Relaxed structures: Pnma NiSi(111) on P63/mmc Ru(10-11)

2 cells of NiSi(111) on 6 of Ru(10-11), with [1-10] along [01-1-1]; the film is strained by +4.1% and −0.3% in the plane and −0.8% along its normal. The learned potential PET-MAD placed the film on the substrate, for up to three pairs of terminations. DFT then relaxed up to 6 Å on each side of the interface, with the rest of the substrate held and the rest of the film rigid, and the same atoms of each slab alone.

The interface (40 Ni, 72 Ru and 40 Si atoms), relaxed in r2SCAN+rVV10:
152
Lattice="-4.0487 4.8653 0 -8.0975 -9.7305 0 0 0 38.4" pbc="T T F"
Ru -10.798 -5.038 7.632
Ru -8.099 -5.038 7.632
Ru -5.4 -5.038 7.632
Ru -6.749 -0.173 7.632
Ru -4.05 -0.173 7.632
Ru -1.351 -0.173 7.632
Ru -9.447 -7.259 7.917
Ru -6.748 -7.259 7.917
Ru -8.098 -2.393 7.917
Ru -5.398 -2.393 7.917
Ru -2.699 -2.393 7.917
Ru -4.049 2.472 7.917
Ru -8.1 -8.813 9.588
Ru -9.449 -3.947 9.588
Ru -6.75 -3.947 9.588
Ru -4.051 -3.947 9.588
Ru -5.4 0.918 9.588
Ru -2.701 0.918 9.588
Ru -10.797 -6.187 9.893
Ru -8.098 -6.187 9.893
Ru -5.399 -6.187 9.893
Ru -6.748 -1.321 9.893
Ru -4.049 -1.321 9.893
Ru -1.35 -1.321 9.893
Ru -9.448 -7.674 11.642
Ru -6.749 -7.674 11.642
Ru -8.098 -2.809 11.642
Ru -5.399 -2.809 11.642
Ru -2.7 -2.809 11.642
Ru -4.049 2.057 11.642
Ru -9.448 -5.054 11.979
Ru -6.748 -5.054 11.979
Ru -8.098 -0.189 11.979
Ru -5.399 -0.188 11.979
Ru -2.7 -0.189 11.979
Ru -4.049 4.677 11.979
Ru -8.098 -6.556 13.686
Ru -9.448 -1.684 13.676
Ru -6.741 -1.676 13.665
Ru -4.046 -1.677 13.672
Ru -5.399 3.193 13.686
Ru -2.705 3.184 13.681
Ru -10.791 -3.931 13.999
Ru -8.101 -3.928 14.012
Ru -5.41 -3.922 13.998
Ru -6.752 0.926 14.013
Ru -4.051 0.946 14.01
Ru -1.347 0.941 14.014
Ru -9.451 -5.399 15.71
Ru -6.745 -5.403 15.745
Ru -8.128 -0.543 15.718
Ru -5.38 -0.518 15.729
Ru -2.7 -0.537 15.695
Ru -4.049 4.342 15.728
Ru -9.456 -2.785 16.049
Ru -4.022 -2.796 16.035
Ru -8.092 -7.65 16.105
Ru -6.726 -2.753 16.053
Ru -2.721 2.03 16.101
Ru -5.364 2.059 16.088
Ru -10.779 -4.296 17.724
Ru -8.078 -4.303 17.705
Ru -5.406 -4.297 17.705
Ru -6.785 0.549 17.732
Ru -1.357 0.564 17.837
Ru -9.439 -6.538 18.017
Ru -5.399 -1.686 17.997
Ru -2.699 -1.659 18.023
Ru -4.083 0.587 18
Ru -8.076 -1.736 18.136
Ru -4.039 3.223 18.053
Ru -6.747 -6.614 18.253
Si -5.814 1.677 19.549
Si -2.641 1.947 19.613
Si -8.119 -8.526 19.695
Si -9.373 -3.149 19.719
Ni -4.187 -2.987 19.729
Si -8.221 -5.404 19.789
Si -4.831 -5.102 19.848
Si -6.536 -1.281 19.944
Ni -10.619 -5.376 19.981
Ni -6.891 -3.528 20
Si -3.478 -0.808 20.057
Ni -1.176 -0.951 20.151
Ni -6.44 -6.181 20.993
Ni -4.292 1.095 21.004
Ni -8.951 -6.979 21.228
Ni -6.922 0.412 21.322
Si -4.169 -2.529 21.923
Si -10.185 -4.918 22.044
Ni -0.322 0.375 22.053
Si -6.895 -4.277 22.238
Ni -6.501 -2.057 22.151
Si -4.857 2.989 22.235
Si -8.615 -0.781 22.332
Si -2.487 1.639 22.32
Ni -8.966 -3.025 22.407
Ni -2.876 -0.618 22.367
Si -7.231 -7.476 22.701
Si -5.2 -0.173 22.701
Ni -8.505 -5.468 23.425
Ni -6.517 1.861 23.432
Ni -5.037 -3.818 23.675
Ni -3 3.462 23.689
Si -8.33 -9.141 24.355
Si -6.308 -1.816 24.411
Ni -8.61 -1.437 24.591
Ni -2.537 0.995 24.591
Si -9.076 -3.651 24.748
Si -3.003 -1.218 24.748
Si -6.663 -4.967 24.795
Si -4.639 2.331 24.795
Ni -7.127 -7.181 24.953
Ni -5.103 0.117 24.953
Si -9.438 -6.777 25.151
Si -7.414 0.521 25.151
Ni -10.711 -4.811 25.844
Ni -4.638 -2.378 25.844
Ni -7.209 -3.152 26.127
Ni -1.136 -0.719 26.127
Si -8.456 -1.181 26.865
Si -2.383 1.252 26.865
Ni -6.737 -5.643 27.049
Ni -4.712 1.655 27.049
Si -7.187 -7.868 27.231
Si -8.826 -4.357 27.227
Si -2.753 -1.924 27.227
Si -5.163 -0.57 27.231
Ni -9.295 -6.553 27.429
Ni -7.271 0.744 27.429
Si -5.534 -3.675 27.564
Si -3.51 3.623 27.564
Ni -6.79 -1.686 28.387
Ni -0.717 0.747 28.387
Ni -9.312 -2.566 28.5
Ni -3.239 -0.133 28.5
Si -6.529 -5.33 29.316
Si -4.504 1.968 29.316
Ni -8.85 -4.923 29.473
Ni -2.777 -2.491 29.473
Si -10.895 -3.709 29.733
Si -4.822 -1.276 29.733
Si -9.218 -7.124 29.795
Ni -5.21 -3.495 29.76
Si -7.194 0.174 29.795
Ni -3.185 3.803 29.76
Si -7.563 -3.12 30.075
Si -1.49 -0.687 30.075
Ni -8.749 -1.222 30.426
Ni -2.676 1.21 30.426
Ni -7.293 -6.717 30.813
Ni -5.269 0.581 30.813

The strained slab of Pnma NiSi(111) alone (40 Ni and 40 Si atoms), relaxed in r2SCAN+rVV10:
80
Lattice="-4.0487 4.8653 0 -8.0975 -9.7305 0 0 0 25.6" pbc="T T F"
Si -8.32 -5.35 7.208
Si -6.295 1.948 7.207
Si -4.769 -4.941 7.346
Si -2.743 2.358 7.345
Si -8.573 -8.797 7.395
Ni -10.589 -5.107 7.381
Ni -4.515 -2.675 7.38
Si -6.547 -1.5 7.395
Ni -6.903 -3.688 7.65
Ni -4.878 3.611 7.65
Si -9.259 -3.126 7.693
Si -3.186 -0.695 7.693
Ni -6.4 -6.113 8.428
Ni -4.375 1.185 8.427
Ni -8.937 -6.944 8.74
Ni -6.912 0.353 8.739
Si -10.198 -4.899 9.538
Si -4.125 -2.467 9.538
Ni -6.442 -2.094 9.713
Ni -0.368 0.339 9.713
Si -6.897 -4.317 9.84
Si -4.873 2.981 9.84
Si -8.563 -0.762 9.857
Si -2.49 1.67 9.857
Ni -8.973 -2.982 10.051
Ni -2.9 -0.55 10.051
Si -7.244 -7.438 10.202
Si -5.219 -0.14 10.201
Ni -8.528 -5.478 10.985
Ni -6.504 1.82 10.985
Ni -5.029 -3.824 11.239
Ni -3.004 3.474 11.239
Si -8.321 -9.119 11.958
Si -6.296 -1.821 11.958
Ni -8.606 -1.437 12.153
Ni -2.533 0.996 12.153
Si -9.072 -3.65 12.311
Si -2.999 -1.218 12.311
Si -6.66 -4.967 12.357
Si -4.635 2.331 12.357
Ni -7.124 -7.18 12.515
Ni -5.099 0.118 12.515
Si -9.434 -6.777 12.714
Si -7.41 0.521 12.714
Ni -10.707 -4.811 13.407
Ni -4.634 -2.378 13.407
Ni -7.205 -3.151 13.69
Ni -1.132 -0.719 13.69
Si -8.452 -1.18 14.427
Si -2.379 1.252 14.427
Ni -6.733 -5.643 14.611
Ni -4.708 1.655 14.611
Si -7.183 -7.868 14.794
Si -8.822 -4.356 14.789
Si -2.749 -1.924 14.789
Si -5.159 -0.57 14.794
Ni -9.291 -6.553 14.992
Ni -7.267 0.745 14.992
Si -5.53 -3.675 15.127
Si -3.506 3.623 15.127
Ni -6.787 -1.686 15.95
Ni -0.713 0.747 15.95
Ni -9.308 -2.565 16.063
Ni -3.235 -0.133 16.063
Si -6.525 -5.329 16.878
Si -4.501 1.969 16.878
Ni -8.846 -4.923 17.036
Ni -2.773 -2.49 17.036
Si -10.891 -3.708 17.296
Ni -5.206 -3.494 17.323
Si -4.818 -1.276 17.296
Ni -3.181 3.803 17.323
Si -9.214 -7.123 17.358
Si -7.19 0.174 17.358
Si -7.559 -3.12 17.638
Si -1.486 -0.687 17.638
Ni -8.746 -1.222 17.989
Ni -2.672 1.211 17.989
Ni -7.289 -6.716 18.376
Ni -5.265 0.581 18.376

The interface (40 Ni, 72 Ru and 40 Si atoms), relaxed in r2SCAN+rVV10:
152
Lattice="-4.0487 4.8653 0 -8.0975 -9.7305 0 0 0 36" pbc="T T F"
Ru -10.798 -5.038 6.559
Ru -8.099 -5.038 6.559
Ru -5.4 -5.038 6.559
Ru -6.749 -0.173 6.559
Ru -4.05 -0.173 6.559
Ru -1.351 -0.173 6.559
Ru -9.447 -7.259 6.843
Ru -6.748 -7.259 6.843
Ru -8.098 -2.393 6.843
Ru -5.398 -2.393 6.843
Ru -2.699 -2.393 6.843
Ru -4.049 2.472 6.843
Ru -8.1 -8.813 8.515
Ru -9.449 -3.947 8.515
Ru -6.75 -3.947 8.515
Ru -4.051 -3.947 8.515
Ru -5.4 0.918 8.515
Ru -2.701 0.918 8.515
Ru -10.797 -6.187 8.819
Ru -8.098 -6.187 8.819
Ru -5.399 -6.187 8.819
Ru -6.748 -1.321 8.819
Ru -4.049 -1.321 8.819
Ru -1.35 -1.321 8.819
Ru -9.448 -7.674 10.568
Ru -6.749 -7.674 10.568
Ru -8.098 -2.809 10.568
Ru -5.399 -2.809 10.568
Ru -2.7 -2.809 10.568
Ru -4.049 2.057 10.568
Ru -9.448 -5.054 10.905
Ru -6.748 -5.054 10.905
Ru -8.098 -0.189 10.905
Ru -5.399 -0.188 10.905
Ru -2.7 -0.189 10.905
Ru -4.049 4.677 10.905
Ru -8.091 -6.555 12.583
Ru -9.443 -1.678 12.59
Ru -6.746 -1.687 12.638
Ru -4.053 -1.677 12.621
Ru -5.402 3.169 12.589
Ru -2.701 3.179 12.601
Ru -10.786 -3.928 12.935
Ru -8.095 -3.93 12.924
Ru -6.758 0.944 12.944
Ru -4.056 0.929 12.943
Ru -1.355 0.927 12.922
Ru -5.389 -3.929 12.95
Ru -9.423 -5.429 14.622
Ru -6.736 -5.377 14.624
Ru -2.711 -0.533 14.647
Ru -4.057 4.321 14.624
Ru -8.091 -0.515 14.681
Ru -5.421 -0.542 14.675
Ru -8.097 -7.667 14.974
Ru -9.398 -2.802 14.96
Ru -4.056 -2.785 15.04
Ru -5.419 2.099 14.998
Ru -2.671 2.053 15
Ru -6.741 -2.761 15.067
Ru -10.745 -4.354 16.501
Ru -4.08 0.554 16.639
Ru -8.106 -4.379 16.659
Ru -5.401 -4.308 16.713
Ru -6.754 0.544 16.711
Ru -1.319 0.53 16.771
Ru -6.71 -6.557 16.862
Ru -4.027 3.144 16.905
Ru -2.678 -1.646 16.989
Ru -9.428 -6.647 17.118
Ru -8.156 -1.728 17.188
Ru -5.417 -1.711 17.186
Ni -7.555 -8.159 18.456
Si -3.846 -3.054 18.502
Si -7.065 -3.412 18.63
Si -10.011 -4.988 18.696
Si -3.092 0.539 18.725
Ni -5.452 1.829 18.697
Si -0.937 -0.748 18.883
Si -6.894 -0.576 18.905
Ni -7.706 -5.615 18.963
Si -9.66 -2.223 19.051
Ni -5.084 -4.883 19.237
Ni -3.131 2.713 19.304
Si -9.136 -7.417 19.611
Ni -4.931 -0.197 19.81
Ni -5.489 -2.471 19.997
Ni -2.842 -1.476 20.172
Ni -11.56 -4.743 20.388
Ni -8.948 -3.935 20.451
Si -5.66 1.543 21
Si -7.653 -5.919 21.169
Ni -5.328 -6.376 21.322
Ni -3.269 0.937 21.278
Si -4.891 -4.149 21.443
Si -7.263 -2.798 21.466
Si -1.301 -0.418 21.543
Ni -6.856 -0.563 21.555
Si -2.902 3.142 21.557
Ni -8.878 -7.89 21.762
Si -4.502 -1.1 21.828
Si -10.6 -3.384 21.924
Ni -9.341 -5.404 22.632
Ni -3.245 -2.998 22.566
Ni -6.766 -4.604 22.864
Ni -4.757 2.634 22.881
Si -9.539 -1.745 23.589
Si -3.466 0.688 23.589
Ni -7.23 -2.148 23.789
Ni -1.157 0.285 23.789
Si -8.788 -7.232 23.946
Si -6.764 0.066 23.946
Si -11.201 -5.916 23.993
Si -5.128 -3.483 23.993
Ni -10.737 -3.703 24.15
Ni -4.664 -1.27 24.15
Si -8.426 -4.106 24.349
Si -2.353 -1.673 24.349
Ni -7.154 -6.067 25.041
Ni -5.129 1.23 25.041
Ni -4.592 -5.293 25.32
Ni -2.567 2.005 25.32
Si -7.373 -2.406 26.058
Si -1.3 0.027 26.058
Ni -11.124 -5.245 26.251
Ni -5.051 -2.812 26.251
Si -6.648 -7.891 26.411
Si -9.037 -6.53 26.408
Si -4.623 -0.593 26.411
Si -7.013 0.768 26.408
Ni -8.57 -4.332 26.634
Ni -2.497 -1.899 26.634
Si -6.253 -4.751 26.781
Si -4.228 2.547 26.781
Ni -9.073 -1.876 27.504
Ni -3 0.556 27.504
Ni -8.556 -8.31 27.724
Ni -6.531 -1.012 27.724
Ni -9.099 -5.963 28.65
Si -11.384 -5.423 28.596
Ni -3.026 -3.531 28.65
Si -5.311 -2.991 28.596
Si -6.953 -7.149 28.881
Ni -6.706 -4.885 28.945
Si -4.929 0.149 28.881
Ni -4.682 2.413 28.945
Si -8.978 -3.769 29.011
Si -2.905 -1.336 29.011
Si -8.415 -0.429 29.204
Si -2.341 2.004 29.204
Ni -7.332 -2.421 29.478
Ni -1.259 0.012 29.478

The strained slab of Pnma NiSi(111) alone (40 Ni and 40 Si atoms), relaxed in r2SCAN+rVV10:
80
Lattice="-4.0487 4.8653 0 -8.0975 -9.7305 0 0 0 25.6" pbc="T T F"
Ni -6.942 -8.322 7.194
Si -9.672 -5.264 7.559
Si -0.96 -0.682 7.825
Si -3.213 0.616 7.818
Ni -5.229 2.001 7.816
Ni -7.407 -5.741 7.901
Si -3.345 -3.321 7.926
Si -9.434 -2.138 7.928
Si -6.995 -3.541 7.975
Ni -4.981 -4.81 8.197
Si -7.045 -1.045 8.168
Ni -2.913 2.773 8.185
Si -8.793 -7.592 8.277
Ni -5.093 -0.167 8.762
Ni -5.289 -2.496 9.111
Ni -11.477 -4.704 9.182
Ni -2.846 -1.421 9.21
Ni -8.898 -3.951 9.362
Si -5.628 1.579 10.041
Si -7.642 -5.958 10.097
Ni -9.361 -1.523 10.261
Ni -3.311 0.981 10.253
Si -1.218 -0.368 10.442
Si -2.852 3.189 10.43
Si -4.86 -4.208 10.484
Si -7.247 -2.818 10.477
Ni -8.873 -7.867 10.617
Ni -6.852 -0.581 10.587
Si -10.589 -3.415 10.84
Si -4.489 -1.007 10.807
Ni -3.246 -2.962 11.543
Ni -9.301 -5.408 11.569
Ni -6.747 -4.63 11.83
Ni -4.714 2.69 11.832
Si -9.513 -1.733 12.538
Si -3.44 0.7 12.538
Ni -7.204 -2.136 12.738
Ni -1.131 0.297 12.738
Si -8.762 -7.22 12.895
Si -11.174 -5.904 12.942
Si -5.101 -3.471 12.942
Si -6.738 0.078 12.895
Ni -10.71 -3.69 13.099
Ni -4.637 -1.258 13.099
Si -8.4 -4.094 13.298
Si -2.327 -1.661 13.298
Ni -7.127 -6.055 13.99
Ni -5.103 1.243 13.99
Ni -4.565 -5.281 14.269
Ni -2.541 2.017 14.269
Si -7.347 -2.394 15.007
Si -1.274 0.039 15.007
Ni -11.098 -5.233 15.2
Ni -5.025 -2.8 15.2
Si -6.622 -7.879 15.361
Si -9.011 -6.518 15.357
Si -4.597 -0.581 15.361
Si -6.986 0.78 15.357
Ni -8.544 -4.32 15.583
Ni -2.471 -1.887 15.583
Si -6.226 -4.739 15.73
Si -4.202 2.559 15.73
Ni -9.047 -1.864 16.453
Ni -2.974 0.568 16.453
Ni -8.53 -8.298 16.673
Ni -6.505 -1 16.673
Si -11.358 -5.412 17.546
Si -5.285 -2.979 17.546
Ni -9.073 -5.951 17.599
Ni -3 -3.519 17.599
Si -6.927 -7.137 17.83
Si -4.902 0.161 17.83
Ni -6.68 -4.873 17.894
Ni -4.655 2.425 17.894
Si -8.952 -3.757 17.96
Si -2.879 -1.324 17.96
Si -8.388 -0.417 18.153
Si -2.315 2.016 18.153
Ni -7.306 -2.409 18.427
Ni -1.233 0.024 18.427

The interface (40 Ni, 72 Ru and 40 Si atoms), relaxed in r2SCAN+rVV10:
152
Lattice="-4.0487 4.8653 0 -8.0975 -9.7305 0 0 0 35.84" pbc="T T F"
Ru -10.798 -5.038 6.501
Ru -8.099 -5.038 6.501
Ru -5.4 -5.038 6.501
Ru -6.749 -0.173 6.501
Ru -4.05 -0.173 6.501
Ru -1.351 -0.173 6.501
Ru -9.447 -7.259 6.786
Ru -6.748 -7.259 6.786
Ru -8.098 -2.393 6.786
Ru -5.398 -2.393 6.786
Ru -2.699 -2.393 6.786
Ru -4.049 2.472 6.786
Ru -8.1 -8.813 8.457
Ru -9.449 -3.947 8.457
Ru -6.75 -3.947 8.457
Ru -4.051 -3.947 8.457
Ru -5.4 0.918 8.457
Ru -2.701 0.918 8.457
Ru -10.797 -6.187 8.762
Ru -8.098 -6.187 8.762
Ru -5.399 -6.187 8.762
Ru -6.748 -1.321 8.762
Ru -4.049 -1.321 8.762
Ru -1.35 -1.321 8.762
Ru -9.448 -7.674 10.511
Ru -6.749 -7.674 10.511
Ru -8.098 -2.809 10.511
Ru -5.399 -2.809 10.511
Ru -2.7 -2.809 10.511
Ru -4.049 2.057 10.511
Ru -9.448 -5.054 10.848
Ru -6.748 -5.054 10.848
Ru -8.098 -0.189 10.848
Ru -5.399 -0.188 10.848
Ru -2.7 -0.189 10.848
Ru -4.049 4.677 10.848
Ru -6.738 -1.683 12.53
Ru -2.703 3.184 12.547
Ru -8.102 -6.558 12.558
Ru -9.444 -1.691 12.552
Ru -4.044 -1.683 12.551
Ru -5.405 3.183 12.554
Ru -10.792 -3.929 12.88
Ru -8.092 -3.933 12.882
Ru -5.395 -3.928 12.876
Ru -6.752 0.922 12.868
Ru -4.047 0.931 12.889
Ru -1.357 0.939 12.876
Ru -4.059 4.351 14.547
Ru -6.724 -5.451 14.59
Ru -9.46 -5.398 14.592
Ru -8.097 -0.563 14.575
Ru -5.385 -0.518 14.597
Ru -2.69 -0.524 14.622
Ru -6.741 -2.792 14.906
Ru -5.42 2.06 14.949
Ru -8.102 -7.675 15.004
Ru -9.444 -2.794 14.961
Ru -4.022 -2.77 14.958
Ru -2.686 2.037 14.957
Ru -8.015 -4.374 16.528
Ru -5.387 -4.342 16.532
Ru -6.755 0.543 16.624
Ru -10.821 -4.325 16.669
Ru -1.35 0.546 16.727
Ru -4.044 0.563 16.699
Ru -4.079 3.157 16.762
Ru -9.468 -6.537 16.919
Ru -8.029 -1.659 16.927
Ru -5.418 -1.674 16.888
Ru -2.749 -1.68 17.048
Ru -6.762 -6.611 17.066
Ni -9.074 -3.394 18.336
Si -5.561 1.64 18.438
Ni -6.584 -3.22 18.47
Si -2.904 2.19 18.638
Si -4.958 -4.934 18.803
Ni -4.061 4.298 18.765
Si -8.1 -5.416 18.9
Ni -8.646 -7.704 19.073
Si -4.739 -2.002 19.138
Ni -6.657 -0.519 19.05
Si -10.744 -4.043 19.469
Ni -4.093 0.256 19.456
Si -1.84 0.216 19.583
Ni -6.243 -6.698 19.653
Ni -2.646 -1.805 19.773
Si -7.983 -2.253 19.867
Ni -10.068 -6.023 20.522
Ni -4.382 2.684 20.5
Ni -6.613 -4.459 20.557
Ni -4.037 -3.701 20.647
Si -8.745 -8.029 21.358
Si -6.709 -0.707 21.354
Ni -4.421 -1.273 21.574
Ni -10.461 -3.6 21.679
Si -5.994 -6.239 21.844
Si -8.454 -4.984 21.789
Si -2.271 -2.62 21.827
Si -3.963 0.919 21.762
Ni -1.861 -0.32 21.902
Ni -7.919 -2.735 22.034
Si -3.593 4.147 22.107
Si -5.618 -3.17 22.174
Ni -4.319 -5.133 22.91
Ni -2.341 2.146 22.862
Ni -7.872 -6.789 23.172
Ni -5.818 0.469 23.179
Si -10.626 -3.91 23.883
Si -4.553 -1.477 23.883
Ni -8.316 -4.312 24.082
Ni -2.243 -1.88 24.082
Si -7.85 -2.099 24.24
Si -1.777 0.333 24.24
Si -6.214 -5.648 24.286
Si -4.19 1.65 24.286
Ni -5.75 -3.435 24.444
Ni -3.726 3.863 24.444
Si -9.512 -6.271 24.643
Si -3.439 -3.838 24.643
Ni -8.239 -8.246 25.355
Ni -6.214 -0.948 25.355
Ni -9.726 -2.598 25.61
Ni -3.653 -0.165 25.61
Si -8.445 -4.556 26.368
Si -2.372 -2.123 26.368
Ni -6.132 -4.962 26.507
Ni -4.107 2.336 26.507
Si -11.772 -5.19 26.724
Si -5.699 -2.757 26.724
Si -8.096 -1.433 26.745
Si -2.023 0.999 26.745
Ni -9.639 -6.515 26.906
Ni -3.566 -4.083 26.906
Si -7.331 -6.881 27.063
Si -5.306 0.416 27.063
Ni -10.119 -4.06 27.825
Ni -4.046 -1.627 27.825
Ni -7.575 -3.237 28.144
Ni -1.502 -0.804 28.144
Si -6.322 -5.104 28.856
Si -4.298 2.194 28.856
Ni -8.049 -0.823 28.97
Ni -1.976 1.609 28.97
Si -7.949 -9.36 29.227
Ni -7.688 -7.067 29.246
Si -9.813 -5.915 29.221
Si -3.74 -3.483 29.221
Si -5.924 -2.062 29.227
Ni -5.664 0.231 29.246
Si -9.475 -2.502 29.373
Si -3.401 -0.069 29.373

The strained slab of Pnma NiSi(111) alone (40 Ni and 40 Si atoms), relaxed in r2SCAN+rVV10:
80
Lattice="-4.0487 4.8653 0 -8.0975 -9.7305 0 0 0 25.6" pbc="T T F"
Ni -8.666 -3.721 7.228
Ni -6.209 -3.321 7.516
Ni -3.872 4.151 7.582
Si -4.774 -5.017 7.968
Si -2.736 2.239 7.954
Si -4.707 -1.916 8.233
Si -5.844 1.442 8.151
Ni -8.473 -7.765 8.29
Si -8.033 -5.548 8.253
Si -10.524 -4.155 8.311
Ni -6.551 -0.621 8.258
Ni -6.092 -6.814 8.585
Si -1.612 0.157 8.595
Ni -3.989 0.337 8.569
Si -7.861 -2.425 8.781
Ni -2.677 -1.673 8.924
Ni -4.357 2.754 9.54
Ni -6.455 -4.514 9.616
Ni -9.993 -6.052 9.672
Ni -3.926 -3.688 9.75
Si -8.739 -8.077 10.483
Si -6.73 -0.807 10.479
Ni -10.484 -3.664 10.657
Ni -4.446 -1.238 10.662
Si -5.946 -6.338 10.841
Si -3.93 0.963 10.818
Si -8.375 -4.984 10.853
Si -2.241 -2.569 10.929
Ni -7.928 -2.768 11.039
Ni -1.862 -0.301 10.977
Si -5.597 -3.158 11.239
Si -3.581 4.144 11.2
Ni -4.325 -5.15 11.967
Ni -2.304 2.147 11.963
Ni -7.833 -6.8 12.223
Ni -5.801 0.484 12.218
Si -10.6 -3.919 12.939
Si -4.527 -1.486 12.939
Ni -8.291 -4.321 13.139
Ni -2.218 -1.889 13.139
Si -6.189 -5.657 13.343
Si -7.825 -2.108 13.296
Si -1.752 0.325 13.296
Si -4.164 1.641 13.343
Ni -5.725 -3.443 13.501
Ni -3.7 3.854 13.501
Si -9.487 -6.279 13.699
Si -3.414 -3.847 13.699
Ni -8.214 -8.254 14.411
Ni -6.189 -0.956 14.411
Ni -9.701 -2.607 14.666
Ni -3.628 -0.174 14.666
Si -8.419 -4.564 15.424
Si -2.346 -2.132 15.424
Ni -6.106 -4.97 15.564
Ni -4.082 2.328 15.564
Si -11.747 -5.199 15.781
Si -5.674 -2.766 15.781
Si -8.071 -1.442 15.801
Si -1.998 0.991 15.801
Ni -9.614 -6.524 15.962
Ni -3.541 -4.091 15.962
Si -7.305 -6.89 16.119
Si -5.281 0.408 16.119
Ni -10.094 -4.069 16.882
Ni -4.021 -1.636 16.882
Ni -7.55 -3.245 17.2
Ni -1.477 -0.813 17.2
Si -6.297 -5.112 17.912
Si -4.273 2.185 17.912
Ni -8.024 -0.832 18.026
Ni -1.951 1.601 18.026
Si -7.923 -9.369 18.283
Ni -7.663 -7.075 18.302
Si -9.788 -5.924 18.278
Si -3.715 -3.491 18.278
Si -5.899 -2.071 18.283
Ni -5.639 0.222 18.302
Si -9.449 -2.511 18.429
Si -3.376 -0.078 18.429
